Relaxed surfaces of Mg3HgO4 (Pmn21)

Miller indices refer to the conventional cell with roughly a = 6.8 Å, b = 5.9 Å, c = 5.4 Å. A slab's termination, or an adsorbate's site, needn't be the most stable one. Unless it was free, the lattice is the bulk crystal's, which may come from another functional.

A (010) slab (4 Hg, 12 Mg and 16 O atoms), relaxed in r2SCAN:
32
Lattice="5.3715 0 0 0 6.7094 0 0 0 24.0784" pbc="T T F"
O 0.372 0 7.219
O 0.732 3.355 7.42
Hg 2.44 0 7.509
Mg 2.593 3.355 7.52
Mg 0.013 1.705 8.111
Mg 0.013 5.004 8.111
O 3.438 1.828 8.301
O 3.438 4.882 8.301
O 0.767 1.51 9.98
O 0.767 5.199 9.98
Mg 2.724 1.682 10.158
Mg 2.724 5.027 10.158
O 3.436 0 10.873
Mg 0.035 0 10.984
Hg 0.063 3.355 11.017
O 3.119 3.355 11.149
O 0.433 0 12.93
Hg 2.748 0 13.062
Mg 2.721 3.355 13.094
O 0.75 3.355 13.206
Mg 0.038 1.673 13.92
Mg 0.038 5.037 13.92
O 3.452 1.845 14.098
O 3.452 4.865 14.098
O 0.752 1.527 15.778
O 0.752 5.182 15.778
Mg 2.699 1.649 15.967
Mg 2.699 5.06 15.967
Mg 5.279 0 16.559
Hg 5.126 3.355 16.569
O 3.418 0 16.658
O 3.058 3.355 16.859

A (113) slab (14 Hg, 42 Mg and 56 O atoms), relaxed in r2SCAN with the first 40 atoms held:
112
Lattice="8.8702 0 0 2.5156 14.2197 0 0 0 25.7843" pbc="T T F"
O 5.549 1.464 10.794
Mg 9.464 6.4 10.905
O 2.469 0.782 11.081
Hg 5.68 12.864 11.182
O 10.782 13.722 11.243
Mg 6.343 5.423 11.309
O 7.659 6.877 11.495
Mg 2.505 11.847 11.588
Hg 3.169 4.412 11.73
O 4.579 6.189 11.767
Mg 8.254 10.867 11.983
O 7.777 12.767 11.993
Mg 8.869 3.401 12.134
O 1.072 5.049 12.241
O 6.936 3.841 12.373
Mg 5.054 9.806 12.421
O 4.269 11.62 12.452
Mg 5.669 2.336 12.563
O 10.06 10.938 12.739
Hg 1.884 8.8 12.84
O 6.987 9.658 12.9
Mg 2.548 1.359 12.966
O 3.863 2.814 13.153
Mg 7.58 7.784 13.246
Hg 8.244 0.349 13.387
O 0.784 2.126 13.425
Mg 4.459 6.803 13.641
O 3.981 8.703 13.651
Mg 7.589 13.557 13.791
O 6.147 0.985 13.899
O 5.657 13.998 14.031
Mg 1.259 5.742 14.079
O 9.344 7.557 14.11
Mg 4.389 12.492 14.221
O 6.265 6.875 14.397
Hg 6.959 4.737 14.498
O 3.192 5.595 14.558
Mg 10.139 11.515 14.624
O 2.584 12.97 14.811
Mg 3.785 3.72 14.904
Mg 8.723 1.698 7.372
O 6.922 1.238 7.48
O 8.927 3.554 7.576
Mg 5.499 7.828 7.683
Mg 5.432 0.217 7.832
O 7.177 6.946 7.777
O 2.504 9.125 8.04
O 5.997 9.659 8.078
O 3.723 0.844 8.188
Mg 7.929 5.236 8.164
Hg 1.755 7.252 8.155
O 0.682 0.233 8.406
Mg 4.958 13.731 8.368
O 4.189 6.731 8.647
Hg 10.581 12.751 8.63
Mg 4.569 4.914 8.928
Mg 7.186 11.114 8.852
O 8.402 12.878 8.882
Mg 1.297 3.776 9.073
O 9.651 5.67 9.117
Mg 4.368 10.302 9.104
O 5.452 12.062 9.095
Hg 6.954 2.559 9.353
O 3.242 3.628 9.533
O 6.403 4.682 9.454
Hg 7.154 8.257 9.746
Mg 10.302 9.623 9.651
O 2.646 11.162 9.794
Mg 3.772 1.75 9.909
O 8.445 10.186 10.096
Mg 0.639 0.788 10.382
O 9.107 2.666 10.359
Mg 3.836 7.527 10.441
O 4.839 9.139 10.637
Mg 8.781 13.828 10.743
O 1.868 7.941 10.776
Hg 7.023 10.671 14.852
O 8.413 12.318 15.144
Mg 0.724 2.825 15.207
Mg 3.827 9.602 15.3
O 9.099 4.724 15.432
O 4.896 11.163 15.623
Mg 6.135 1.693 15.709
O 5.534 3.548 15.818
Mg 9.369 8.552 15.841
O 1.941 9.918 15.846
O 2.438 2.88 16.146
O 8.095 1.663 16.196
Mg 6.331 7.399 16.254
O 7.511 8.939 16.407
Mg 11.075 13.967 16.489
Hg 3.061 0.508 16.622
Hg 3.284 6.317 16.714
O 5.095 0.538 16.785
O 4.598 8.42 16.793
Mg 7.953 12.835 17.083
Mg 8.983 5.799 17.243
O 1.402 7.429 17.246
O 7.056 5.944 17.298
Mg 5.729 4.629 17.412
Mg 6.087 9.85 17.397
O 3.88 13.797 17.401
Mg 4.754 12.067 17.458
Mg 2.741 8.988 17.567
Hg 8.61 2.851 17.756
O 6.59 11.645 17.813
O 9.742 13.207 17.758
Mg 2.541 3.739 17.866
O 4.018 4.86 18.161
O 3.639 10.527 18.423
Hg 10.943 11.777 18.354
O 0.8 4.345 18.533

A (101) slab (12 Hg, 36 Mg and 48 O atoms), relaxed in r2SCAN with the first 36 atoms held:
96
Lattice="8.5947 0 0 0 11.6043 0 0 0 26.8997" pbc="T T F"
Hg 5.968 0.958 11.353
Hg 1.67 4.844 11.353
Hg 5.968 6.76 11.353
Hg 1.67 10.646 11.353
O 1.229 1.198 11.905
O 5.526 4.604 11.905
O 1.229 7.001 11.905
O 5.526 10.406 11.905
Mg 2.991 1.947 12.4
Mg 7.288 3.855 12.4
Mg 2.991 7.749 12.4
Mg 7.288 9.657 12.4
O 6.962 2.03 13.064
O 2.665 3.772 13.064
O 6.962 7.832 13.064
O 2.665 9.574 13.064
Mg 0 1.014 13.44
Mg 4.297 4.788 13.44
Mg 0 6.817 13.44
Mg 4.297 10.59 13.44
O 4.051 0.923 13.747
O 8.349 4.879 13.747
O 4.051 6.725 13.747
O 8.349 10.681 13.747
Mg 5.597 1.947 14.487
Mg 1.3 3.855 14.487
Mg 5.597 7.749 14.487
Mg 1.3 9.657 14.487
O 0.724 2.03 14.95
O 5.021 3.772 14.95
O 0.724 7.832 14.95
O 5.021 9.574 14.95
Hg 2.61 0.958 15.546
Hg 6.908 4.844 15.546
Hg 2.61 6.76 15.546
Hg 6.908 10.646 15.546
Hg 0.349 1.467 7.464
Hg 4.646 10.138 7.464
O 0.149 3.573 7.641
O 4.446 8.031 7.641
O 4.754 0.584 7.789
O 0.456 11.02 7.789
Mg 6.117 1.826 8.383
Mg 1.911 3.844 8.448
Mg 6.208 7.76 8.448
Mg 1.82 9.779 8.383
O 5.839 3.634 8.802
O 1.541 7.971 8.802
Mg 7.509 4.531 9.028
Mg 3.212 7.073 9.028
O 1.943 2.069 9.106
O 6.241 9.535 9.106
Mg 3.433 0.913 9.27
Mg 7.73 10.691 9.27
O 3.06 5.062 9.431
O 7.358 6.543 9.431
O 7.436 1.003 9.615
O 3.139 10.601 9.615
Mg 4.598 3.918 10.221
Mg 0.3 7.686 10.221
Mg 0.415 1.998 10.342
Mg 4.713 9.606 10.342
O 8.375 3.821 10.721
O 4.078 7.783 10.721
O 4.128 2.026 10.774
O 8.425 9.578 10.774
O 2.204 4.613 16.096
O 6.501 6.991 16.096
O 6.368 1.255 16.171
O 2.071 10.35 16.171
Mg 8.176 1.873 16.551
Mg 3.954 3.882 16.573
Mg 8.251 7.723 16.573
Mg 3.878 9.731 16.551
O 3.498 2.06 17.296
O 8.13 3.72 17.346
O 3.832 7.884 17.346
O 7.795 9.544 17.296
Mg 1.105 4.855 17.728
Mg 5.402 6.749 17.728
Mg 5.157 1.041 17.758
Mg 0.86 10.563 17.758
O 0.536 0.832 17.87
O 5.125 4.849 17.851
O 0.828 6.755 17.851
O 4.834 10.773 17.87
Mg 1.822 2.074 18.339
Mg 6.12 9.531 18.339
Mg 6.58 3.756 18.442
Mg 2.283 7.848 18.442
O 1.979 3.81 19.213
O 6.276 7.794 19.213
O 5.689 2.303 19.304
O 1.392 9.301 19.304
Hg 3.927 3.306 19.593
Hg 8.224 8.298 19.593

A (110) slab (6 Hg, 18 Mg and 24 O atoms), relaxed in r2SCAN:
48
Lattice="5.3715 0 0 0 8.8702 0 0 0 26.7408" pbc="T T F"
O 3.099 1.953 7.218
Hg 5.135 1.563 7.324
O 0.809 8.664 7.616
Mg 2.632 0.158 7.706
O 3.427 5.054 8.422
Mg 5.293 4.969 8.536
Mg 2.679 3.298 8.568
O 0.722 3.242 8.753
O 3.437 8.096 9.185
Mg 0.023 8.14 9.331
O 0.746 6.36 9.582
Mg 2.713 6.313 9.67
Mg 0.027 2.494 10.443
O 3.432 2.73 10.354
O 0.413 0.564 10.788
Hg 2.717 0.679 10.833
Hg 0.014 5.703 11.639
O 3.093 5.744 11.583
Mg 2.708 3.803 11.839
O 0.745 3.594 11.919
Mg 0.02 0 12.655
O 3.429 8.801 12.827
Mg 2.704 7 13.057
O 0.739 7.118 13.228
O 3.424 3.01 13.513
Mg 0.018 3.128 13.684
O 0.743 1.327 13.914
Mg 2.706 1.258 14.086
O 3.431 6.534 14.822
Mg 0.023 6.325 14.902
Hg 2.7 4.425 15.102
O 0.408 4.384 15.158
Hg 0.031 0.579 15.907
O 3.099 0.694 15.953
Mg 2.713 7.634 16.298
O 0.747 7.398 16.387
Mg 0.028 3.815 17.07
O 3.432 3.768 17.159
Mg 2.709 1.988 17.41
O 0.751 2.032 17.556
O 3.408 6.886 17.988
Mg 2.607 5.159 18.205
Mg 5.365 6.83 18.173
O 0.741 5.074 18.319
Mg 5.318 1.1 19.034
O 3.494 1.464 19.125
Hg 2.449 8.565 19.417
O 0.413 8.175 19.523

A (120) slab (8 Hg, 24 Mg and 32 O atoms), relaxed in r2SCAN:
64
Lattice="5.3715 0 0 0 14.6195 0 0 0 24.4403" pbc="T T F"
O 0.75 1.213 7.3
Mg 2.622 1.328 7.365
Mg 5.317 2.903 7.548
O 3.441 3.016 7.478
O 0.793 6.779 7.755
Mg 2.633 7.065 7.96
Hg 5.221 8.633 8.134
O 3.12 8.904 8.124
O 0.393 12.669 8.479
Mg 0.022 14.58 8.592
O 3.44 0.181 8.685
Hg 2.481 12.782 8.716
Mg 2.723 3.885 9.049
O 0.754 3.965 8.951
O 3.436 5.725 9.089
Mg 0.026 5.747 9.225
Mg 2.675 9.695 9.837
O 0.725 9.709 9.992
Mg 0 11.532 10.011
O 3.431 11.457 10.212
O 0.752 0.565 10.395
Mg 2.72 0.799 10.443
Hg 0.038 2.664 10.683
O 3.1 2.744 10.695
O 0.412 6.524 11.018
Hg 2.714 6.57 11.119
Mg 0.018 8.464 11.343
O 3.427 8.681 11.355
O 0.75 12.411 11.645
Mg 2.71 12.306 11.837
O 3.423 14.154 11.792
Mg 0.026 14.206 11.942
Mg 2.712 3.493 12.499
O 0.737 3.544 12.648
Mg 0.024 5.392 12.603
O 3.435 5.287 12.796
O 0.741 9.018 13.085
Mg 2.704 9.235 13.097
Hg 0.028 11.129 13.321
O 3.098 11.174 13.422
O 0.414 0.335 13.745
Hg 2.724 0.415 13.757
Mg 0.034 2.28 13.998
O 3.438 2.514 14.046
O 0.745 6.242 14.228
Mg 2.686 6.167 14.43
O 3.411 7.989 14.448
Mg 5.361 8.004 14.603
Mg 2.712 11.952 15.215
O 0.75 11.974 15.351
Mg 0.038 13.814 15.391
O 3.439 13.733 15.49
Hg 5.167 4.917 15.724
O 0.754 2.898 15.755
Mg 2.708 3.118 15.848
O 3.079 5.029 15.961
O 0.434 8.795 16.317
Hg 2.536 9.066 16.307
Mg 5.319 10.634 16.48
O 3.479 10.92 16.686
Mg 2.631 0.177 16.892
O 0.756 0.064 16.962
Mg 5.308 1.751 17.075
O 3.436 1.866 17.14

A (211) slab (8 Hg, 24 Mg and 32 O atoms), relaxed in r2SCAN with the first 32 atoms held:
64
Lattice="7.9068 0 0 -0.6086 10.352 0 0 0 25.5558" pbc="T T F"
O 4.059 2.304 10.724
O 1.665 4.624 10.732
O -0.218 7.156 11
O 5.315 10.017 10.987
O 0.456 1.719 11.222
O 4.529 6.934 11.188
O 2.211 9.2 11.242
O 6.469 4.242 11.498
Hg 2.518 0.998 11.836
Mg 0.392 3.597 11.836
Mg 4.042 8.763 11.824
Mg 6.218 6.152 11.854
Mg 7.162 0.525 12.238
Mg 5.074 3.074 12.261
Hg 2.937 5.664 12.269
Mg 0.816 8.26 12.273
O 5.923 1.622 13.286
O -0.199 9.655 13.278
O 1.665 7.016 13.542
O 4.04 4.154 13.555
O 0.88 3.933 13.743
O 6.469 6.198 13.797
O 4.105 9.069 13.777
O 2.82 1.24 14.052
Mg 4.65 0.596 14.391
Mg 2.569 3.15 14.409
Mg 0.392 5.761 14.379
Hg 6.167 8.348 14.39
Mg 1.425 0.072 14.816
Hg 7.195 2.662 14.824
Mg 5.074 5.258 14.828
Mg 2.904 7.875 14.793
Hg 3.013 1.253 7.849
O 1.771 2.758 8.327
O 3.559 10.063 8.444
O 6.561 1.795 8.754
Hg 5.745 3.594 8.823
O 4.24 4.88 8.83
O 0.452 10.081 8.785
O 2.172 7.19 8.963
Mg 0.468 1.573 9.224
Mg 2.052 9.059 9.243
Mg 3.892 6.611 9.386
Mg 2.934 3.624 9.647
Mg 5.14 0.869 9.711
Hg 6.916 9.029 9.848
Mg 0.919 6.147 9.856
O 1.639 8.979 15.795
O 3.915 6.542 15.928
O 6.051 4.075 16.121
O 5.233 0.995 16.231
O 0.466 1.14 16.248
O 2.975 3.142 16.295
O 0.367 6.151 16.262
Mg 4.767 2.766 16.648
Mg 6.803 0.157 16.72
Mg 0.318 7.977 16.657
O 6.38 8.627 16.748
Hg 2.444 5.349 17.124
Mg 1.436 2.51 17.187
Mg 5.181 7.174 17.309
Mg 7.229 5.008 17.514
O 0.962 4.085 18.108
O 5.884 5.937 18.443

A (100) slab (4 Hg, 12 Mg and 16 O atoms), relaxed in r2SCAN with the first 16 atoms held:
32
Lattice="5.3715 0 0 0 5.8021 0 0 0 26.2294" pbc="T T F"
O 0.393 0.923 10.515
Hg 2.699 0.958 10.515
O 3.405 4.604 10.515
Mg 0.001 4.788 10.515
O 0.727 3.772 12.024
Mg 0.005 1.947 12.184
Mg 2.691 3.855 12.2
O 3.413 2.03 12.36
Mg 2.686 1.014 13.869
O 0.72 1.198 13.869
Hg 0.013 4.844 13.869
O 3.079 4.879 13.869
O 3.413 2.03 15.379
Mg 2.691 3.855 15.539
Mg 0.005 1.947 15.555
O 0.727 3.772 15.715
O 0.796 1.197 7.236
O 3.116 4.832 7.228
Mg 2.636 0.874 7.307
Hg 5.206 5.124 7.312
O 3.444 2.012 8.627
Mg 0.025 1.998 8.842
Mg 2.675 3.814 8.825
O 0.728 3.801 8.994
O 0.409 0.929 17.224
O 3.422 4.605 17.219
Hg 2.732 0.968 17.304
Mg 0.026 4.793 17.267
Mg 5.294 2.086 18.718
Mg 2.608 3.699 18.724
O 0.732 3.794 18.776
O 3.438 2.033 19.11

A (221) slab (12 Hg, 36 Mg and 48 O atoms), relaxed in r2SCAN with the first 34 atoms held:
96
Lattice="8.8702 0 0 3.7953 11.6049 0 0 0 26.1921" pbc="T T F"
O 3.192 1.76 10.907
O 9.344 7.786 11.223
Mg 4.459 6.923 11.433
Hg 6.959 1.116 11.477
O 9.942 4.695 11.706
Hg 3.169 3.884 11.803
Mg 9.464 9.659 11.838
O 6.265 7.513 11.911
O 7.659 10.414 11.91
O 9.056 1.627 12.114
Mg 3.785 0.695 12.488
Mg 10.129 6.493 12.497
O 4.579 10.128 12.592
O 6.936 3.944 12.661
Mg 8.869 3.465 12.808
Mg 6.343 9.263 12.818
O 3.192 6.733 12.938
O 5.549 1.153 13.254
Mg 0.664 0.291 13.464
Hg 6.959 6.089 13.509
O 9.942 9.668 13.738
Hg 3.169 8.857 13.834
O 2.469 0.881 13.942
Mg 5.669 3.026 13.869
O 3.863 3.782 13.941
O 9.056 6.6 14.145
Mg 3.785 5.667 14.519
Mg 10.129 11.466 14.529
O 9.654 3.495 14.623
O 6.936 8.917 14.693
Mg 2.548 2.631 14.849
Mg 8.869 8.438 14.84
O 8.267 0.1 14.969
O 5.549 6.126 15.286
O 5.653 9.945 7.312
O 4.86 6.517 7.473
O 9.583 9.262 7.636
Mg 7.634 9.748 7.64
O 7.668 0.343 7.79
Mg 4.324 11.168 7.827
O 4.045 3.324 8.026
Hg 2.105 3.001 8.078
Hg 6.573 5.871 8.253
Hg 10.214 7.501 8.275
Mg 5.155 8.329 8.346
Mg 7.599 2.025 8.576
O 8.238 11.529 8.605
Mg 3.839 5.292 8.656
O 1.908 5.59 8.685
Mg 10.104 10.837 8.67
O 7.069 8.312 8.947
O 9.248 2.861 9.158
Mg 4.465 1.772 9.284
O 4.674 11.421 9.736
O 6.226 2.51 9.816
Mg 9.47 4.802 9.859
O 7.665 5.406 9.908
O 4.058 8.271 9.972
Hg 6.656 10.512 9.989
Mg 1.248 1.526 10.528
O 4.596 5.149 10.521
Mg 7.646 7.397 10.539
O 10.685 10.637 10.621
Mg 6.299 4.224 10.801
Mg 3.696 9.997 10.767
Mg 9.538 5.297 15.528
Hg 7.112 11.041 15.472
Hg 8.263 2.201 15.816
O 6.201 3.07 15.791
O 2.475 5.762 15.868
Mg 5.637 7.972 15.877
O 3.861 8.699 15.933
O 9.08 11.594 16.279
Mg 6.398 4.931 16.476
O 9.791 8.388 16.524
Mg 3.782 10.528 16.582
O 3.136 2.465 16.859
Mg 2.584 7.445 16.856
Mg 5.128 1.868 17.023
O 8.285 5.208 17.088
O 5.58 11.158 17.378
Mg 9.651 10.037 17.557
Mg 1.721 1.448 17.719
Hg 3.127 4.444 17.719
O 5.831 7.962 17.824
Hg 8.293 7.214 17.95
O 11.416 10.653 18.032
O 8.891 2.174 18.201
O 5.861 4.841 18.337
Mg 6.462 9.673 18.286
Mg 7.301 3.538 18.476
O 3.133 6.367 18.506
O 6.139 1.967 18.645
Mg 7.565 0.781 18.669
Mg 5.026 6.481 18.674
O 8.255 9.263 18.713

A (102) slab (10 Hg, 30 Mg and 40 O atoms), relaxed in r2SCAN with the first 29 atoms held:
80
Lattice="5.8021 0 0 0 14.454 0 0 0 26.7811" pbc="T T F"
Mg 1.014 4.112 11.516
O 3.772 9.356 11.505
Hg 4.844 11.335 11.528
O 2.03 2.441 11.63
O 4.879 3.966 11.881
Mg 3.855 5.66 12.141
Mg 1.947 12.902 12.147
O 1.198 11.072 12.184
Mg 4.788 0 12.763
O 2.03 5.244 12.752
Hg 0.958 7.222 12.775
O 3.772 12.782 12.877
O 0.923 14.308 13.128
Mg 1.947 1.548 13.388
O 4.604 6.96 13.43
Mg 3.855 8.79 13.394
O 3.772 1.131 13.998
Hg 4.844 3.109 14.021
Mg 1.014 10.341 14.009
O 2.03 8.67 14.123
O 4.879 10.195 14.374
Mg 1.947 4.677 14.64
Mg 3.855 11.889 14.634
O 1.198 2.847 14.677
O 2.03 11.472 15.245
Mg 4.788 6.229 15.256
Hg 0.958 13.451 15.268
O 3.772 4.557 15.37
O 0.923 6.083 15.621
O 0.798 2.76 7.488
Mg 1.782 1.109 7.565
O 1.786 6.348 7.66
Hg 0.305 7.708 7.726
O 3.509 0.536 7.86
Mg 4.932 1.807 7.964
Mg 1.902 4.211 8.123
O 0.384 0.082 8.434
O 4.682 8.943 8.431
Mg 3.898 10.696 8.626
O 3.659 3.278 8.823
O 2.06 10.833 9.058
Mg 1.049 12.553 9.093
Hg 4.963 4.927 9.187
O 4.94 12.137 9.385
Mg 4.023 13.948 9.469
Mg 2.072 6.691 9.664
O 1.226 4.928 9.828
Hg 1.092 0.987 10.33
Mg 4.838 8.234 10.304
O 2.248 13.463 10.34
O 3.87 6.54 10.378
O 0.994 8.088 10.613
Mg 3.816 2.575 10.819
Mg 1.934 9.87 10.763
O 4.623 0.805 10.946
Mg 3.846 0.488 15.792
Mg 1.999 7.676 15.825
O 4.586 13.126 16.04
Hg 5.181 9.331 16.333
Mg 1.14 2.138 16.523
O 3.845 7.528 16.465
O 2.085 0.4 16.731
O 4.974 1.95 16.868
Mg 1.977 10.829 17.113
Mg 3.94 3.71 17.16
O 1.383 8.944 17.334
O 2.171 3.219 17.688
O 3.784 10.469 17.778
Mg 4.817 12.142 17.886
Hg 1.078 5.032 18.042
O 0.923 12.149 18.046
Mg 3.353 8.492 18.225
Mg 2.061 13.606 18.233
Hg 4.566 0.714 18.424
O 4.797 4.707 18.547
Mg 0.635 7.927 18.847
O 2.165 6.842 19.011
O 3.801 13.458 19.104
Mg 3.914 6.148 19.346
O 4.712 7.858 19.443

A (310) slab (10 Hg, 30 Mg and 40 O atoms), relaxed in r2SCAN with the first 32 atoms held:
80
Lattice="5.3715 0 0 0 18.6547 0 0 0 25.1334" pbc="T T F"
Mg 2.691 2.991 10.55
O 3.413 13.386 10.773
Mg 0.005 13.245 10.907
Mg 2.686 18.395 11.086
O 0.72 18.566 11.152
O 3.405 9.71 11.334
Mg 0.001 9.881 11.4
Mg 2.691 15.031 11.579
O 0.727 14.89 11.713
Mg 0.005 6.63 11.936
O 3.413 6.644 12.13
O 0.393 11.689 12.097
Hg 2.699 11.721 12.109
O 0.727 8.391 12.443
Hg 0.013 3.314 12.464
O 3.079 3.346 12.476
Mg 2.691 8.405 12.637
O 3.413 0.145 12.86
Mg 0.005 0.004 12.994
Mg 2.686 5.154 13.173
O 0.72 5.326 13.239
O 3.405 15.123 13.42
Mg 0.001 15.295 13.487
Mg 2.691 1.79 13.665
O 0.727 1.65 13.8
Mg 0.005 12.044 14.022
O 3.413 12.058 14.217
O 0.393 17.103 14.183
Hg 2.699 17.135 14.196
O 0.727 13.805 14.53
Hg 0.013 8.727 14.55
O 3.079 8.76 14.563
O 3.477 17.583 7.226
Mg 5.313 17.846 7.432
O 3.435 14.484 7.925
Hg 2.522 0.64 8.004
O 0.425 0.929 8.024
Mg 5.293 14.555 8.003
O 0.758 16.273 8.173
O 3.054 11.211 8.418
Mg 2.717 16.195 8.376
Hg 5.14 11.221 8.541
O 3.435 8.045 8.68
Mg 2.696 13.042 8.941
Mg 5.274 7.868 9.053
O 0.738 13.17 9.06
O 3.435 4.281 9.353
Mg 5.298 4.497 9.518
Mg 2.672 9.624 9.47
O 0.725 9.509 9.586
Hg 2.8 6.291 9.75
Mg 5.345 1.266 9.882
O 0.435 6.285 9.995
O 3.402 1.232 10.056
O 0.747 2.997 10.341
O 3.076 16.585 10.364
Hg 5.367 16.574 10.42
Mg 2.676 13.798 14.7
O 3.387 5.566 15.005
Mg 5.344 5.472 15.116
Mg 2.699 10.542 15.271
O 0.738 10.74 15.296
O 3.408 1.887 15.512
Mg 5.366 2.018 15.628
Mg 2.554 7.214 15.556
O 0.7 7.099 15.874
Hg 2.443 3.849 16.024
O 0.352 3.855 16.137
Mg 0.01 17.491 16.155
O 3.424 17.453 16.391
Mg 2.581 0.513 16.573
O 0.722 0.557 16.627
O 3.107 14.09 16.663
Hg 0.107 14.109 16.923
O 3.406 10.847 17.046
Mg 5.277 10.954 17.02
Mg 2.604 15.883 17.105
O 0.746 16.114 17.27
Mg 2.593 12.454 17.591
O 0.744 12.333 18.003

A (012) slab (10 Hg, 30 Mg and 40 O atoms), relaxed in r2SCAN with the first 30 atoms held:
80
Lattice="6.7094 0 0 0 12.7872 0 0 0 26.5065" pbc="T T F"
Mg 1.669 11.023 11.344
Mg 5.04 11.023 11.344
O 0 12.115 11.267
O 3.355 12.002 11.678
O 1.845 4.857 12.035
O 4.864 4.857 12.035
Mg 1.685 2.897 12.146
Mg 5.024 2.897 12.146
Mg 0 8.443 12.533
Hg 3.355 8.397 12.569
O 1.509 9.669 12.766
O 5.2 9.669 12.766
O 3.355 2.131 12.929
O 0 2.518 13.109
Mg 3.355 0.208 13.386
Hg 0 0.265 13.374
O 0 6.85 13.704
Mg 1.669 5.757 13.782
Mg 5.04 5.757 13.782
O 3.355 6.737 14.116
O 1.845 12.379 14.472
O 4.864 12.379 14.472
Mg 1.685 10.419 14.583
Mg 5.024 10.419 14.583
Hg 3.355 3.131 15.006
Mg 0 3.177 14.971
O 1.509 4.404 15.204
O 5.2 4.404 15.204
O 3.355 9.653 15.366
O 0 10.04 15.546
O 3.355 12.251 7.599
Mg 1.946 0.771 7.704
Mg 4.763 0.771 7.704
Hg 3.355 6.859 7.742
O 3.355 2.199 7.888
Mg 0 6.004 7.909
O 1.419 7.22 7.967
O 5.29 7.22 7.967
O 0 0.649 8.092
Hg 0 10.936 8.43
O 0 4.192 8.462
Mg 3.355 10.69 8.618
Mg 1.871 3.522 8.873
Mg 4.838 3.522 8.873
O 3.355 4.701 9.225
O 1.823 10.107 9.574
O 4.887 10.107 9.574
Mg 1.637 8.158 9.723
Mg 5.072 8.158 9.724
Mg 0 0.977 10.135
O 1.524 2.17 10.284
O 5.186 2.17 10.283
Hg 3.355 0.958 10.421
O 3.354 7.464 10.452
O 0 7.734 10.673
Mg 3.355 5.545 10.954
Hg 0 5.535 11.114
Mg 3.384 7.763 15.827
Hg 0.084 7.839 15.867
O 6.621 1.551 16.014
Mg 1.527 0.481 16.189
Mg 4.994 0.466 16.412
O 3.208 1.416 16.407
O 1.907 7.031 16.905
O 4.903 7.094 16.88
Mg 5.037 5.157 17.046
Mg 1.797 5.073 17.06
O 4.993 11.53 17.337
Mg 6.688 10.657 17.474
O 1.387 11.976 17.602
O 3.431 4.255 17.744
O 0.095 4.755 17.95
Mg 3.478 2.384 18.033
Hg 3.063 10.819 17.96
Hg 6.246 2.878 18.378
Mg 5.069 8.255 18.426
Mg 1.733 8.143 18.483
O 0.072 9.01 18.506
O 5.016 1.34 18.582
O 3.394 8.905 18.952

A (102) slab (10 Hg, 30 Mg and 40 O atoms), relaxed in r2SCAN with the first 32 atoms held:
80
Lattice="5.8021 0 0 0 14.454 0 0 0 26.219" pbc="T T F"
Hg 0.958 0.993 10.923
Mg 4.788 8.225 10.911
O 2.03 13.469 10.9
O 3.772 6.554 11.025
O 0.923 8.079 11.276
Mg 3.855 2.561 11.542
Mg 1.947 9.773 11.536
O 4.604 0.731 11.579
O 3.772 9.356 12.147
Mg 1.014 4.112 12.158
Hg 4.844 11.335 12.17
O 2.03 2.441 12.272
O 4.879 3.966 12.523
Mg 3.855 5.66 12.783
O 1.198 11.072 12.825
Mg 1.947 12.902 12.789
Mg 4.788 0 13.405
O 2.03 5.244 13.394
Hg 0.958 7.222 13.417
O 3.772 12.782 13.518
O 0.923 14.308 13.769
Mg 1.947 1.548 14.029
Mg 3.855 8.79 14.035
O 4.604 6.96 14.072
O 3.772 1.131 14.64
Hg 4.844 3.109 14.663
Mg 1.014 10.341 14.651
O 2.03 8.67 14.765
O 4.879 10.195 15.016
O 1.198 2.847 15.319
Mg 1.947 4.677 15.282
Mg 3.855 11.889 15.276
O 4.077 10.363 7.031
Hg 5.538 11.732 7.097
O 2.354 4.553 7.489
Mg 1.306 6.081 7.451
O 5.294 6.707 7.645
Mg 4.095 8.261 7.71
O 1.1 13.032 7.806
Mg 1.871 0.314 7.996
O 2.369 7.506 8.291
O 3.676 0.341 8.518
Mg 4.739 1.892 8.626
O 0.866 1.821 8.711
Hg 0.95 9.005 8.659
Hg 4.43 5.183 8.926
Mg 1.91 3.557 9.043
Mg 3.767 10.842 9.051
O 4.744 9.203 9.301
O 3.803 3.183 9.674
Mg 0.978 12.331 9.695
O 2.004 10.698 9.806
O 4.842 12.216 10.026
Mg 3.85 13.902 10.238
O 1.159 4.849 10.321
Mg 1.98 6.609 10.357
Hg 0.629 13.486 15.737
Mg 4.821 6.125 15.755
O 1.986 11.61 15.877
O 3.746 4.563 16.026
O 0.888 6.078 16.395
Mg 2.093 7.646 16.511
Mg 3.857 0.659 16.592
O 4.433 13.127 16.799
Mg 1.105 1.873 17.124
O 4.011 7.402 17.068
O 2.025 0.098 17.15
Hg 4.757 9.475 17.17
O 5 1.991 17.406
Mg 2.407 12.606 17.615
Mg 4.025 3.666 17.782
O 1.02 8.491 18.024
Mg 5.662 6.832 18.085
O 2.335 2.895 18.351
O 3.624 10.955 18.417
Mg 5.113 12.159 18.361
Mg 1.864 10.125 18.601
Hg 0.901 4.14 18.845
O 1.055 11.821 18.781
O 5.006 5.172 18.887
